Relaxed structures from a DFT study of an adlayer of SiCl on Mo/Si-terminated tetragonal MoSi2(110)

They can include metastable forms and reference structures, such as a clean host or a free molecule. Learned potentials proposed many of the starting structures, and made any amorphous part.

A slab (ClMo28Si57), relaxed in rev-vdW-DF2 with the first 42 atoms held:
86
Lattice="12.0174 0 0 -6.0044 10.4182 0 0 0 25" pbc="T T F"
Si 10.746 0.245 6
Mo 8.155 0.744 6
Si 5.564 1.243 6
Si 3.021 1.733 6
Mo 0.43 2.232 6
Si 9.857 2.732 6
Si 7.314 3.222 6
Mo 4.723 3.721 6
Si 2.132 4.22 6
Si -0.411 4.71 6
Mo -3.002 5.209 6
Si 6.424 5.708 6
Si 3.881 6.198 6
Mo 1.29 6.697 6
Si -1.301 7.197 6
Si -3.844 7.686 6
Mo 5.583 8.186 6
Si 2.992 8.685 6
Si 0.449 9.175 6
Mo -2.142 9.674 6
Si -4.733 10.173 6
Mo 0 0 8.274
Si 9.426 0.499 8.274
Si 6.884 0.989 8.274
Mo 4.293 1.488 8.274
Si 1.702 1.988 8.274
Si -0.841 2.477 8.274
Mo 8.585 2.977 8.274
Si 5.994 3.476 8.274
Si 3.451 3.966 8.274
Mo 0.86 4.465 8.274
Si -1.731 4.964 8.274
Si 7.744 5.454 8.274
Mo 5.153 5.953 8.274
Si 2.562 6.452 8.274
Si 0.019 6.942 8.274
Mo -2.572 7.441 8.274
Si 6.854 7.941 8.274
Si 4.312 8.431 8.274
Mo 1.721 8.93 8.274
Si -0.871 9.429 8.274
Si -3.413 9.919 8.274
Mo 8.153 0.736 10.525
Mo 0.427 2.218 10.498
Mo 4.728 3.735 10.496
Si 2.136 4.21 10.548
Mo -3.001 5.207 10.517
Mo 5.583 8.185 10.507
Mo -2.144 9.679 10.54
Si 10.743 0.242 10.56
Si 5.568 1.253 10.56
Si 3.019 1.741 10.552
Si 9.858 2.727 10.557
Si 7.315 3.227 10.556
Si -0.414 4.698 10.564
Si 6.43 5.711 10.563
Si 3.878 6.206 10.567
Mo 1.291 6.707 10.554
Si -1.295 7.201 10.605
Si -3.843 7.686 10.573
Si 2.983 8.687 10.584
Si 0.434 9.174 10.627
Si -4.728 10.168 10.571
Mo 4.284 1.549 12.701
Mo 8.583 2.975 12.705
Mo 0.883 4.399 12.698
Mo 5.156 5.966 12.715
Mo -2.574 7.421 12.747
Mo 6.007 10.408 12.715
Si 9.417 0.514 12.808
Si 6.891 1.043 12.822
Si 1.685 1.953 12.788
Si -0.819 2.464 12.794
Si 5.977 3.497 12.794
Si 3.471 3.986 12.784
Si -1.756 4.936 12.832
Si 7.769 5.46 12.815
Si 2.562 6.397 12.833
Si 6.841 7.938 12.805
Si 4.336 8.45 12.796
Mo 1.737 8.971 12.836
Si 0.036 6.743 12.905
Si -0.939 9.588 12.923
Si -3.409 9.938 12.859
Si -0.31 8.196 14.655
Cl 1.977 8.946 15.351

A slab (ClMo28Si57), relaxed in rev-vdW-DF2 with the first 42 atoms held:
86
Lattice="12.0174 0 0 -6.0044 10.4182 0 0 0 25" pbc="T T F"
Si 10.746 0.245 6
Mo 8.155 0.744 6
Si 5.564 1.243 6
Si 3.021 1.733 6
Mo 0.43 2.232 6
Si 9.857 2.732 6
Si 7.314 3.222 6
Mo 4.723 3.721 6
Si 2.132 4.22 6
Si -0.411 4.71 6
Mo -3.002 5.209 6
Si 6.424 5.708 6
Si 3.881 6.198 6
Mo 1.29 6.697 6
Si -1.301 7.197 6
Si -3.844 7.686 6
Mo 5.583 8.186 6
Si 2.992 8.685 6
Si 0.449 9.175 6
Mo -2.142 9.674 6
Si -4.733 10.173 6
Mo 0 0 8.274
Si 9.426 0.499 8.274
Si 6.884 0.989 8.274
Mo 4.293 1.488 8.274
Si 1.702 1.988 8.274
Si -0.841 2.477 8.274
Mo 8.585 2.977 8.274
Si 5.994 3.476 8.274
Si 3.451 3.966 8.274
Mo 0.86 4.465 8.274
Si -1.731 4.964 8.274
Si 7.744 5.454 8.274
Mo 5.153 5.953 8.274
Si 2.562 6.452 8.274
Si 0.019 6.942 8.274
Mo -2.572 7.441 8.274
Si 6.854 7.941 8.274
Si 4.312 8.431 8.274
Mo 1.721 8.93 8.274
Si -0.871 9.429 8.274
Si -3.413 9.919 8.274
Mo 8.155 0.751 10.511
Mo 0.425 2.24 10.51
Mo 4.724 3.728 10.5
Mo 9.014 5.202 10.5
Mo 1.295 6.69 10.51
Mo 5.583 8.179 10.511
Si 0.472 9.169 10.532
Si -4.756 10.179 10.532
Si 10.727 0.251 10.55
Si 5.563 1.248 10.603
Si 3.023 1.739 10.602
Si 9.856 2.737 10.567
Si 7.307 3.224 10.563
Si 2.136 4.215 10.563
Si -0.415 4.715 10.563
Si 6.431 5.706 10.563
Si 3.882 6.193 10.567
Si -1.303 7.191 10.602
Si -3.842 7.682 10.603
Si 3.01 8.679 10.55
Mo -2.142 9.674 10.592
Mo 11.966 0.014 12.689
Mo 8.583 3.006 12.712
Mo 0.86 4.465 12.712
Mo 5.155 5.924 12.712
Mo 1.772 8.916 12.689
Si 9.385 0.512 12.83
Mo 4.291 1.483 12.79
Si 1.638 2.002 12.846
Si -0.829 2.484 12.816
Si 5.962 3.451 12.798
Si 3.475 3.938 12.801
Si -1.755 4.992 12.801
Si 7.776 5.479 12.798
Si 2.55 6.446 12.816
Si 0.083 6.928 12.846
Mo -2.57 7.447 12.79
Si 4.352 8.418 12.83
Si -0.664 9.386 12.81
Si -3.62 9.961 12.809
Si 6.945 0.989 12.858
Si 6.793 7.941 12.858
Si -2.142 9.676 14.493
Cl -2.146 9.673 16.57

A slab (ClMo28Si57), relaxed in rev-vdW-DF2 with the first 42 atoms held:
86
Lattice="12.0174 0 0 -6.0044 10.4182 0 0 0 25" pbc="T T F"
Si 10.746 0.245 6
Mo 8.155 0.744 6
Si 5.564 1.243 6
Si 3.021 1.733 6
Mo 0.43 2.232 6
Si 9.857 2.732 6
Si 7.314 3.222 6
Mo 4.723 3.721 6
Si 2.132 4.22 6
Si -0.411 4.71 6
Mo -3.002 5.209 6
Si 6.424 5.708 6
Si 3.881 6.198 6
Mo 1.29 6.697 6
Si -1.301 7.197 6
Si -3.844 7.686 6
Mo 5.583 8.186 6
Si 2.992 8.685 6
Si 0.449 9.175 6
Mo -2.142 9.674 6
Si -4.733 10.173 6
Mo 0 0 8.274
Si 9.426 0.499 8.274
Si 6.884 0.989 8.274
Mo 4.293 1.488 8.274
Si 1.702 1.988 8.274
Si -0.841 2.477 8.274
Mo 8.585 2.977 8.274
Si 5.994 3.476 8.274
Si 3.451 3.966 8.274
Mo 0.86 4.465 8.274
Si -1.731 4.964 8.274
Si 7.744 5.454 8.274
Mo 5.153 5.953 8.274
Si 2.562 6.452 8.274
Si 0.019 6.942 8.274
Mo -2.572 7.441 8.274
Si 6.854 7.941 8.274
Si 4.312 8.431 8.274
Mo 1.721 8.93 8.274
Si -0.871 9.429 8.274
Si -3.413 9.919 8.274
Mo 8.158 0.74 10.512
Mo 0.429 2.231 10.511
Mo 9.013 5.207 10.511
Mo 1.288 6.699 10.511
Mo 5.584 8.195 10.5
Mo -2.141 9.677 10.514
Si 10.746 0.243 10.563
Si 5.567 1.24 10.591
Si 3.017 1.733 10.594
Si 9.867 2.727 10.559
Si 7.321 3.216 10.562
Mo 4.72 3.706 10.591
Si 2.124 4.22 10.561
Si -0.422 4.713 10.558
Si 6.426 5.712 10.582
Si 3.882 6.204 10.58
Si -1.301 7.196 10.56
Si -3.85 7.685 10.558
Si 2.995 8.682 10.564
Si 0.446 9.176 10.566
Si -4.727 10.174 10.562
Mo 8.615 2.96 12.707
Mo 0.83 4.472 12.704
Mo 5.161 5.997 12.736
Mo -2.573 7.452 12.706
Mo 1.718 8.927 12.718
Mo 6.016 10.408 12.712
Si 9.414 0.492 12.809
Si 6.938 0.982 12.82
Mo 4.29 1.469 12.814
Si 1.645 1.997 12.827
Si -0.81 2.475 12.826
Si -1.76 4.965 12.82
Si 7.784 5.456 12.834
Si 2.529 6.465 12.825
Si 0.031 6.942 12.808
Si 6.834 7.953 12.797
Si 4.335 8.435 12.797
Si -0.899 9.409 12.803
Si -3.391 9.894 12.802
Si 6.112 3.488 12.89
Si 3.347 4.022 12.894
Si 4.711 3.641 14.746
Cl 4.27 1.392 15.336

A slab (ClMo28Si57), relaxed in rev-vdW-DF2 with the first 42 atoms held:
86
Lattice="12.0174 0 0 -6.0044 10.4182 0 0 0 25" pbc="T T F"
Si 10.746 0.245 6
Mo 8.155 0.744 6
Si 5.564 1.243 6
Si 3.021 1.733 6
Mo 0.43 2.232 6
Si 9.857 2.732 6
Si 7.314 3.222 6
Mo 4.723 3.721 6
Si 2.132 4.22 6
Si -0.411 4.71 6
Mo -3.002 5.209 6
Si 6.424 5.708 6
Si 3.881 6.198 6
Mo 1.29 6.697 6
Si -1.301 7.197 6
Si -3.844 7.686 6
Mo 5.583 8.186 6
Si 2.992 8.685 6
Si 0.449 9.175 6
Mo -2.142 9.674 6
Si -4.733 10.173 6
Mo 0 0 8.274
Si 9.426 0.499 8.274
Si 6.884 0.989 8.274
Mo 4.293 1.488 8.274
Si 1.702 1.988 8.274
Si -0.841 2.477 8.274
Mo 8.585 2.977 8.274
Si 5.994 3.476 8.274
Si 3.451 3.966 8.274
Mo 0.86 4.465 8.274
Si -1.731 4.964 8.274
Si 7.744 5.454 8.274
Mo 5.153 5.953 8.274
Si 2.562 6.452 8.274
Si 0.019 6.942 8.274
Mo -2.572 7.441 8.274
Si 6.854 7.941 8.274
Si 4.312 8.431 8.274
Mo 1.721 8.93 8.274
Si -0.871 9.429 8.274
Si -3.413 9.919 8.274
Mo 8.162 0.763 10.497
Si 5.573 1.231 10.547
Mo 0.434 2.23 10.523
Mo 4.73 3.714 10.535
Mo -3.003 5.21 10.506
Mo 1.282 6.704 10.534
Mo 5.579 8.188 10.524
Si 0.439 9.188 10.546
Mo -2.149 9.656 10.497
Si 10.746 0.257 10.563
Si 3.02 1.715 10.56
Si 9.866 2.739 10.56
Si 7.312 3.231 10.572
Si 2.137 4.225 10.608
Si -0.404 4.712 10.579
Si 6.416 5.706 10.579
Si 3.876 6.192 10.607
Si -1.299 7.188 10.573
Si -3.854 7.68 10.56
Si 2.993 8.704 10.56
Si -4.734 10.162 10.564
Mo -0.001 0 12.711
Mo 4.326 1.406 12.694
Mo 8.608 3.012 12.711
Mo -2.596 7.407 12.711
Mo 1.686 9.014 12.692
Si 9.401 0.531 12.803
Si 6.915 1.058 12.794
Si 1.685 1.94 12.84
Si -0.793 2.505 12.833
Mo 0.925 4.449 12.791
Si -1.719 4.961 12.802
Si 7.731 5.459 12.803
Mo 5.086 5.969 12.793
Si 2.52 6.701 12.843
Si 6.804 7.913 12.834
Si 4.326 8.478 12.842
Si -0.902 9.361 12.794
Si -3.389 9.887 12.803
Si 5.996 3.447 12.872
Si 3.493 3.719 12.85
Si 0.017 6.972 12.876
Si 3.001 5.213 14.476
Cl 2.963 5.241 16.567

A slab (Cl4Mo28Si60), relaxed in rev-vdW-DF2 with the first 42 atoms held:
92
Lattice="12.0174 0 0 -6.0044 10.4182 0 0 0 25" pbc="T T F"
Si 10.746 0.245 6
Mo 8.155 0.744 6
Si 5.564 1.243 6
Si 3.021 1.733 6
Mo 0.43 2.232 6
Si 9.857 2.732 6
Si 7.314 3.222 6
Mo 4.723 3.721 6
Si 2.132 4.22 6
Si -0.411 4.71 6
Mo -3.002 5.209 6
Si 6.424 5.708 6
Si 3.881 6.198 6
Mo 1.29 6.697 6
Si -1.301 7.197 6
Si -3.844 7.686 6
Mo 5.583 8.186 6
Si 2.992 8.685 6
Si 0.449 9.175 6
Mo -2.142 9.674 6
Si -4.733 10.173 6
Mo 0 0 8.274
Si 9.426 0.499 8.274
Si 6.884 0.989 8.274
Mo 4.293 1.488 8.274
Si 1.702 1.988 8.274
Si -0.841 2.477 8.274
Mo 8.585 2.977 8.274
Si 5.994 3.476 8.274
Si 3.451 3.966 8.274
Mo 0.86 4.465 8.274
Si -1.731 4.964 8.274
Si 7.744 5.454 8.274
Mo 5.153 5.953 8.274
Si 2.562 6.452 8.274
Si 0.019 6.942 8.274
Mo -2.572 7.441 8.274
Si 6.854 7.941 8.274
Si 4.312 8.431 8.274
Mo 1.721 8.93 8.274
Si -0.871 9.429 8.274
Si -3.413 9.919 8.274
Mo 8.163 0.76 10.541
Mo 0.426 2.245 10.536
Si 7.333 3.216 10.536
Mo 4.724 3.733 10.546
Si 2.117 4.221 10.539
Mo 9.004 5.202 10.521
Mo 1.287 6.689 10.517
Mo 5.583 8.177 10.513
Mo -2.134 9.683 10.528
Si 10.745 0.243 10.571
Si 5.589 1.237 10.563
Si 3.017 1.731 10.567
Si 9.858 2.729 10.577
Si -0.436 4.722 10.55
Si 6.422 5.718 10.58
Si 3.874 6.208 10.575
Si -1.297 7.204 10.566
Si -3.841 7.692 10.555
Si 2.997 8.684 10.554
Si 0.447 9.171 10.577
Si -4.727 10.168 10.568
Si 6.08 3.501 12.705
Si 3.376 3.993 12.74
Mo 0.861 4.458 12.737
Mo -2.573 7.443 12.707
Mo 1.743 8.902 12.702
Mo 6.011 10.391 12.713
Mo 4.278 1.506 12.754
Si 1.683 1.866 12.842
Si -0.832 2.453 12.817
Mo 8.589 3.007 12.805
Si -1.742 4.982 12.805
Si 7.796 5.493 12.823
Mo 5.138 5.919 12.81
Si 2.52 6.474 12.835
Si 0.048 6.944 12.839
Si 6.844 7.961 12.787
Si 4.337 8.446 12.804
Si 9.413 0.461 12.858
Si 6.879 0.833 12.917
Si -0.901 9.415 12.883
Si -3.355 9.895 12.856
Si 6.756 2.303 14.765
Si 4.915 3.964 14.766
Si 1.264 3.347 14.87
Si 3.345 2.14 15.005
Cl 8.828 3.03 15.386
Cl 5.413 6.133 15.441
Cl 0.141 2.934 16.578
Cl 3.504 1.093 16.805

A slab (Cl4Mo28Si60), relaxed in rev-vdW-DF2 with the first 42 atoms held:
92
Lattice="12.0174 0 0 -6.0044 10.4182 0 0 0 25" pbc="T T F"
Si 10.746 0.245 6
Mo 8.155 0.744 6
Si 5.564 1.243 6
Si 3.021 1.733 6
Mo 0.43 2.232 6
Si 9.857 2.732 6
Si 7.314 3.222 6
Mo 4.723 3.721 6
Si 2.132 4.22 6
Si -0.411 4.71 6
Mo -3.002 5.209 6
Si 6.424 5.708 6
Si 3.881 6.198 6
Mo 1.29 6.697 6
Si -1.301 7.197 6
Si -3.844 7.686 6
Mo 5.583 8.186 6
Si 2.992 8.685 6
Si 0.449 9.175 6
Mo -2.142 9.674 6
Si -4.733 10.173 6
Mo 0 0 8.274
Si 9.426 0.499 8.274
Si 6.884 0.989 8.274
Mo 4.293 1.488 8.274
Si 1.702 1.988 8.274
Si -0.841 2.477 8.274
Mo 8.585 2.977 8.274
Si 5.994 3.476 8.274
Si 3.451 3.966 8.274
Mo 0.86 4.465 8.274
Si -1.731 4.964 8.274
Si 7.744 5.454 8.274
Mo 5.153 5.953 8.274
Si 2.562 6.452 8.274
Si 0.019 6.942 8.274
Mo -2.572 7.441 8.274
Si 6.854 7.941 8.274
Si 4.312 8.431 8.274
Mo 1.721 8.93 8.274
Si -0.871 9.429 8.274
Si -3.413 9.919 8.274
Mo 8.148 0.731 10.521
Mo 0.43 2.232 10.517
Mo 4.725 3.724 10.498
Si 2.156 4.215 10.549
Mo -3.006 5.217 10.536
Mo 1.297 6.709 10.544
Mo 5.579 8.187 10.512
Mo -2.145 9.672 10.544
Si 10.743 0.244 10.553
Si 5.565 1.254 10.567
Si 3.012 1.737 10.569
Si 9.857 2.721 10.571
Si 7.31 3.221 10.565
Si -0.414 4.707 10.552
Si 6.427 5.704 10.564
Si 3.883 6.197 10.569
Si -1.317 7.205 10.551
Si -3.869 7.692 10.572
Si 2.994 8.676 10.59
Si 0.452 9.171 10.58
Si -4.732 10.177 10.571
Mo 12.002 0.001 12.708
Mo 4.281 1.521 12.714
Mo 8.574 2.95 12.715
Mo 0.861 4.462 12.728
Mo 5.162 5.947 12.707
Si -0.021 6.899 12.706
Si 9.421 0.514 12.781
Si 6.912 1.032 12.826
Si 1.665 1.986 12.845
Si 5.957 3.483 12.823
Si 3.486 3.981 12.82
Si -1.738 4.809 12.83
Si 7.74 5.444 12.834
Mo -2.566 7.437 12.768
Si 4.381 8.407 12.822
Mo 1.727 8.896 12.833
Si -0.84 9.571 12.842
Si -3.432 9.939 12.827
Si -0.782 2.448 12.862
Si 2.595 6.408 12.871
Si 6.815 7.941 12.866
Si -2.038 6.039 14.874
Si -1.522 8.503 14.876
Si 0.333 5.306 15.04
Si 0.728 7.67 14.995
Cl 2.152 9.312 15.44
Cl 8.667 5.611 16.442
Cl -2.518 9.487 16.423
Cl 0.57 4.337 16.882

A slab (Cl4Mo28Si60), relaxed in rev-vdW-DF2 with the first 42 atoms held:
92
Lattice="12.0174 0 0 -6.0044 10.4182 0 0 0 25" pbc="T T F"
Si 10.746 0.245 6
Mo 8.155 0.744 6
Si 5.564 1.243 6
Si 3.021 1.733 6
Mo 0.43 2.232 6
Si 9.857 2.732 6
Si 7.314 3.222 6
Mo 4.723 3.721 6
Si 2.132 4.22 6
Si -0.411 4.71 6
Mo -3.002 5.209 6
Si 6.424 5.708 6
Si 3.881 6.198 6
Mo 1.29 6.697 6
Si -1.301 7.197 6
Si -3.844 7.686 6
Mo 5.583 8.186 6
Si 2.992 8.685 6
Si 0.449 9.175 6
Mo -2.142 9.674 6
Si -4.733 10.173 6
Mo 0 0 8.274
Si 9.426 0.499 8.274
Si 6.884 0.989 8.274
Mo 4.293 1.488 8.274
Si 1.702 1.988 8.274
Si -0.841 2.477 8.274
Mo 8.585 2.977 8.274
Si 5.994 3.476 8.274
Si 3.451 3.966 8.274
Mo 0.86 4.465 8.274
Si -1.731 4.964 8.274
Si 7.744 5.454 8.274
Mo 5.153 5.953 8.274
Si 2.562 6.452 8.274
Si 0.019 6.942 8.274
Mo -2.572 7.441 8.274
Si 6.854 7.941 8.274
Si 4.312 8.431 8.274
Mo 1.721 8.93 8.274
Si -0.871 9.429 8.274
Si -3.413 9.919 8.274
Mo 8.159 0.75 10.534
Mo 4.718 3.714 10.536
Si -0.437 4.718 10.533
Mo 9.009 5.216 10.502
Mo 1.285 6.701 10.507
Mo 5.588 8.183 10.508
Mo -2.137 9.667 10.503
Si -4.707 10.165 10.533
Si 10.738 0.252 10.588
Si 5.583 1.236 10.557
Si 3.019 1.739 10.589
Mo 0.431 2.233 10.559
Si 9.858 2.727 10.588
Si 7.295 3.229 10.559
Si 2.139 4.213 10.587
Si 6.426 5.708 10.564
Si 3.876 6.198 10.565
Si -1.295 7.202 10.563
Si -3.85 7.681 10.563
Si 2.996 8.686 10.563
Si 0.446 9.175 10.564
Mo 4.288 1.458 12.747
Mo 8.593 3.007 12.748
Mo 0.861 4.484 12.722
Mo 5.168 5.96 12.714
Mo -2.572 7.441 12.713
Mo 1.706 8.921 12.713
Mo 6.006 10.4 12.725
Si 6.874 0.987 12.844
Si 6.005 3.477 12.845
Si -1.749 4.986 12.81
Si 7.768 5.449 12.817
Si 2.534 6.479 12.815
Si 0.035 6.929 12.811
Si 6.836 7.953 12.815
Si 4.336 8.398 12.814
Si -0.893 9.434 12.817
Si -3.395 9.896 12.81
Si 9.393 0.378 12.922
Si 1.711 1.878 12.902
Si -0.851 2.575 12.896
Si 3.482 4.085 12.916
Si 11.223 0.784 14.883
Si 9.208 1.948 14.886
Si 3.654 2.514 14.88
Si 1.587 3.59 14.866
Cl 8.159 1.672 16.662
Cl 4.669 2.78 16.677
Cl -0.136 0.246 16.784
Cl 0.739 3.843 16.754

A slab (Cl7Mo28Si63), relaxed in rev-vdW-DF2 with the first 42 atoms held:
98
Lattice="12.0174 0 0 -6.0044 10.4182 0 0 0 25" pbc="T T F"
Si 10.746 0.245 6
Mo 8.155 0.744 6
Si 5.564 1.243 6
Si 3.021 1.733 6
Mo 0.43 2.232 6
Si 9.857 2.732 6
Si 7.314 3.222 6
Mo 4.723 3.721 6
Si 2.132 4.22 6
Si -0.411 4.71 6
Mo -3.002 5.209 6
Si 6.424 5.708 6
Si 3.881 6.198 6
Mo 1.29 6.697 6
Si -1.301 7.197 6
Si -3.844 7.686 6
Mo 5.583 8.186 6
Si 2.992 8.685 6
Si 0.449 9.175 6
Mo -2.142 9.674 6
Si -4.733 10.173 6
Mo 0 0 8.274
Si 9.426 0.499 8.274
Si 6.884 0.989 8.274
Mo 4.293 1.488 8.274
Si 1.702 1.988 8.274
Si -0.841 2.477 8.274
Mo 8.585 2.977 8.274
Si 5.994 3.476 8.274
Si 3.451 3.966 8.274
Mo 0.86 4.465 8.274
Si -1.731 4.964 8.274
Si 7.744 5.454 8.274
Mo 5.153 5.953 8.274
Si 2.562 6.452 8.274
Si 0.019 6.942 8.274
Mo -2.572 7.441 8.274
Si 6.854 7.941 8.274
Si 4.312 8.431 8.274
Mo 1.721 8.93 8.274
Si -0.871 9.429 8.274
Si -3.413 9.919 8.274
Mo 8.157 0.753 10.533
Mo 0.432 2.224 10.538
Mo 4.726 3.704 10.524
Si -0.408 4.712 10.51
Si 6.404 5.711 10.528
Si 3.862 6.192 10.548
Mo 1.287 6.705 10.517
Mo 5.598 8.203 10.513
Si 2.97 8.698 10.511
Mo -2.14 9.681 10.504
Si 10.754 0.258 10.556
Si 5.581 1.235 10.561
Si 3.018 1.736 10.586
Si 9.861 2.732 10.594
Si 7.291 3.222 10.582
Si 2.161 4.205 10.572
Mo 9.011 5.196 10.58
Si -1.29 7.202 10.594
Si -3.831 7.686 10.563
Si 0.413 9.181 10.557
Si -4.702 10.173 10.558
Si 4.203 8.337 12.645
Mo 4.278 1.458 12.739
Mo 0.915 4.447 12.706
Mo 5.125 5.994 12.683
Mo -2.572 7.426 12.742
Mo 1.746 8.951 12.729
Si 9.418 0.492 12.774
Si 6.838 0.997 12.844
Si -0.813 2.544 12.84
Mo 8.602 2.974 12.829
Si -1.488 5.057 12.804
Si 7.572 5.514 12.773
Si 6.886 7.955 12.802
Mo 6 10.415 12.773
Si 1.724 1.9 12.874
Si 5.952 3.487 12.873
Si 3.51 4.069 12.947
Si 2.516 6.456 12.874
Si 0.095 6.973 12.899
Si -0.901 9.413 12.859
Si -3.364 9.864 12.862
Si 9.001 5.075 14.477
Si 5.338 8.775 14.681
Si 9.188 1.933 14.937
Si 3.648 2.441 14.902
Si 1.759 3.803 14.893
Si 2.907 9.049 14.899
Si 11.263 0.901 14.958
Cl 6.297 7.956 16.335
Cl -2.914 5.27 16.524
Cl 8.169 1.749 16.728
Cl 4.674 2.623 16.701
Cl 0.274 1.1 16.76
Cl 1.362 4.636 16.754
Cl 2.35 8.41 16.792

A slab (Cl7Mo28Si63), relaxed in rev-vdW-DF2 with the first 42 atoms held:
98
Lattice="12.0174 0 0 -6.0044 10.4182 0 0 0 25" pbc="T T F"
Si 10.746 0.245 6
Mo 8.155 0.744 6
Si 5.564 1.243 6
Si 3.021 1.733 6
Mo 0.43 2.232 6
Si 9.857 2.732 6
Si 7.314 3.222 6
Mo 4.723 3.721 6
Si 2.132 4.22 6
Si -0.411 4.71 6
Mo -3.002 5.209 6
Si 6.424 5.708 6
Si 3.881 6.198 6
Mo 1.29 6.697 6
Si -1.301 7.197 6
Si -3.844 7.686 6
Mo 5.583 8.186 6
Si 2.992 8.685 6
Si 0.449 9.175 6
Mo -2.142 9.674 6
Si -4.733 10.173 6
Mo 0 0 8.274
Si 9.426 0.499 8.274
Si 6.884 0.989 8.274
Mo 4.293 1.488 8.274
Si 1.702 1.988 8.274
Si -0.841 2.477 8.274
Mo 8.585 2.977 8.274
Si 5.994 3.476 8.274
Si 3.451 3.966 8.274
Mo 0.86 4.465 8.274
Si -1.731 4.964 8.274
Si 7.744 5.454 8.274
Mo 5.153 5.953 8.274
Si 2.562 6.452 8.274
Si 0.019 6.942 8.274
Mo -2.572 7.441 8.274
Si 6.854 7.941 8.274
Si 4.312 8.431 8.274
Mo 1.721 8.93 8.274
Si -0.871 9.429 8.274
Si -3.413 9.919 8.274
Mo 8.15 0.727 10.531
Mo 0.426 2.244 10.535
Si 7.315 3.216 10.549
Si -0.441 4.703 10.55
Mo -3.004 5.22 10.515
Si 3.894 6.199 10.523
Mo 1.286 6.695 10.546
Si -1.332 7.216 10.507
Mo 5.578 8.186 10.528
Mo -2.14 9.657 10.536
Si -4.705 10.172 10.54
Si 10.733 0.24 10.575
Si 5.586 1.239 10.557
Si 3.016 1.742 10.555
Si 9.864 2.72 10.554
Mo 4.729 3.739 10.563
Si 2.13 4.211 10.567
Si 6.435 5.704 10.582
Si -3.853 7.687 10.555
Si 2.997 8.699 10.588
Si 0.423 9.172 10.594
Si -0.182 6.829 12.642
Mo 4.246 1.515 12.723
Mo 8.595 2.961 12.682
Si 2.667 6.435 12.725
Mo 6.004 10.405 12.722
Si 1.69 1.856 12.826
Si -0.819 2.498 12.845
Si 3.413 3.997 12.818
Mo 0.884 4.52 12.777
Si 7.769 5.407 12.798
Mo 5.167 5.954 12.78
Mo -2.604 7.395 12.78
Si 6.865 7.939 12.751
Si 4.313 8.38 12.85
Mo 1.711 8.86 12.786
Si -3.4 9.905 12.841
Si 9.461 0.614 12.89
Si 6.893 0.987 12.854
Si 6.093 3.384 12.872
Si -1.791 4.894 12.866
Si -0.86 9.623 12.982
Si 1.19 6.882 14.553
Si -0.904 8.072 14.727
Si 4.913 3.995 14.813
Si 1.32 3.329 14.86
Si 2.715 9.768 14.851
Si 5.045 9.876 14.902
Si 3.382 2.105 15.001
Cl 5.403 6.208 15.347
Cl -2.985 7.448 15.385
Cl 1.996 6.548 16.447
Cl 7.717 0.055 16.536
Cl 0.11 3.085 16.531
Cl 3.5 1.033 16.783
Cl 5.863 9.651 16.797

A slab (Cl7Mo28Si63), relaxed in rev-vdW-DF2 with the first 42 atoms held:
98
Lattice="12.0174 0 0 -6.0044 10.4182 0 0 0 25" pbc="T T F"
Si 10.746 0.245 6
Mo 8.155 0.744 6
Si 5.564 1.243 6
Si 3.021 1.733 6
Mo 0.43 2.232 6
Si 9.857 2.732 6
Si 7.314 3.222 6
Mo 4.723 3.721 6
Si 2.132 4.22 6
Si -0.411 4.71 6
Mo -3.002 5.209 6
Si 6.424 5.708 6
Si 3.881 6.198 6
Mo 1.29 6.697 6
Si -1.301 7.197 6
Si -3.844 7.686 6
Mo 5.583 8.186 6
Si 2.992 8.685 6
Si 0.449 9.175 6
Mo -2.142 9.674 6
Si -4.733 10.173 6
Mo 0 0 8.274
Si 9.426 0.499 8.274
Si 6.884 0.989 8.274
Mo 4.293 1.488 8.274
Si 1.702 1.988 8.274
Si -0.841 2.477 8.274
Mo 8.585 2.977 8.274
Si 5.994 3.476 8.274
Si 3.451 3.966 8.274
Mo 0.86 4.465 8.274
Si -1.731 4.964 8.274
Si 7.744 5.454 8.274
Mo 5.153 5.953 8.274
Si 2.562 6.452 8.274
Si 0.019 6.942 8.274
Mo -2.572 7.441 8.274
Si 6.854 7.941 8.274
Si 4.312 8.431 8.274
Mo 1.721 8.93 8.274
Si -0.871 9.429 8.274
Si -3.413 9.919 8.274
Mo 0.424 2.236 10.543
Mo 4.723 3.737 10.544
Si 2.153 4.197 10.547
Si -0.414 4.705 10.521
Mo -3 5.216 10.532
Si 6.396 5.712 10.516
Mo 1.294 6.693 10.537
Mo 5.605 8.184 10.524
Si 2.979 8.68 10.541
Mo -2.135 9.658 10.508
Si -4.703 10.182 10.539
Si 10.733 0.258 10.555
Mo 8.145 0.749 10.569
Si 5.561 1.231 10.565
Si 3.018 1.727 10.557
Si 9.84 2.74 10.58
Si 7.287 3.225 10.575
Si 3.879 6.199 10.599
Si -1.284 7.199 10.565
Si -3.837 7.709 10.572
Si 0.441 9.17 10.574
Si 7.714 5.599 12.626
Mo 11.999 0.029 12.726
Mo 4.274 1.425 12.688
Mo 0.811 4.431 12.707
Si -1.664 4.994 12.748
Si 4.372 8.529 12.651
Si -0.862 2.425 12.846
Mo 8.531 3.029 12.849
Si 5.897 3.324 12.849
Si 2.495 6.263 12.809
Mo -2.557 7.428 12.774
Mo 1.791 8.873 12.781
Si -0.862 9.434 12.824
Si -3.407 9.929 12.807
Si 9.385 0.611 12.878
Si 6.855 0.937 12.895
Si 1.706 1.951 12.854
Si 3.432 3.866 12.9
Mo 5.159 6.024 12.865
Si 0.043 6.966 12.858
Si 6.882 8.011 12.903
Si 6.674 4.73 14.621
Si 3.627 7.318 14.584
Si -3.046 5.658 14.768
Si 0.129 3.704 14.89
Si 2.68 9.694 14.932
Si 5.062 9.962 14.921
Si 9.775 3.376 15.074
Cl -2.497 7.729 15.477
Cl 6.076 4.043 16.495
Cl 3.068 6.621 16.478
Cl 1.11 2.944 16.551
Cl 1.663 10.048 16.692
Cl 5.864 9.625 16.803
Cl 9.345 2.659 16.98
